Relaxed crystal structures

Gd2Th3C (R-3m), relaxed in r2SCAN:
{"group": "R-3m", "cell": {"a": 3.648, "c": 45.599}, "sites": [["Gd", "6c", 0, 0, 0.3953], ["Th", "3a", 0, 0, 0], ["Th", "6c", 0, 0, 0.1989], ["C", "3b", 0, 0, 0.5]]}

Th2Be2C (R-3m), relaxed in r2SCAN:
{"group": "R-3m", "cell": {"a": 3.79, "c": 22.165}, "sites": [["Th", "6c", 0, 0, 0.4005], ["Be", "6c", 0, 0, 0.1656], ["C", "3a", 0, 0, 0]]}

Th2BeSiC (R3m), no spin, relaxed in r2SCAN:
{"group": "R3m", "cell": {"a": 3.857, "c": 22.359}, "sites": [["Th", "3a", 0, 0, 0.4015], ["Th", "3a", 0, 0, 0.6026], ["Be", "3a", 0, 0, 0.17], ["Si", "3a", 0, 0, 0.8344], ["C", "3a", 0, 0, 0.0025]]}

Th3Be2Si2C (R-3m), relaxed in r2SCAN:
{"group": "R-3m", "cell": {"a": 3.883, "c": 35.179}, "sites": [["Th", "3b", 0, 0, 0.5], ["Th", "6c", 0, 0, 0.3749], ["Be", "6c", 0, 0, 0.1065], ["Si", "6c", 0, 0, 0.2286], ["C", "3a", 0, 0, 0]]}

Lu2Th3C (R-3m), relaxed in r2SCAN:
{"group": "R-3m", "cell": {"a": 3.543, "c": 43.297}, "sites": [["Th", "3a", 0, 0, 0], ["Th", "6c", 0, 0, 0.3998], ["Lu", "6c", 0, 0, 0.1962], ["C", "3b", 0, 0, 0.5]]}

Li2Th2CAs2 (R-3m), relaxed in r2SCAN:
{"group": "R-3m", "cell": {"a": 4.084, "c": 30.534}, "sites": [["Th", "6c", 0, 0, 0.3823], ["Li", "6c", 0, 0, 0.139], ["As", "6c", 0, 0, 0.2266], ["C", "3a", 0, 0, 0]]}

Th3Be2Ge2C (R-3m), relaxed in r2SCAN:
{"group": "R-3m", "cell": {"a": 3.908, "c": 35.394}, "sites": [["Th", "3b", 0, 0, 0.5], ["Th", "6c", 0, 0, 0.3742], ["Be", "6c", 0, 0, 0.1069], ["Ge", "6c", 0, 0, 0.2292], ["C", "3a", 0, 0, 0]]}
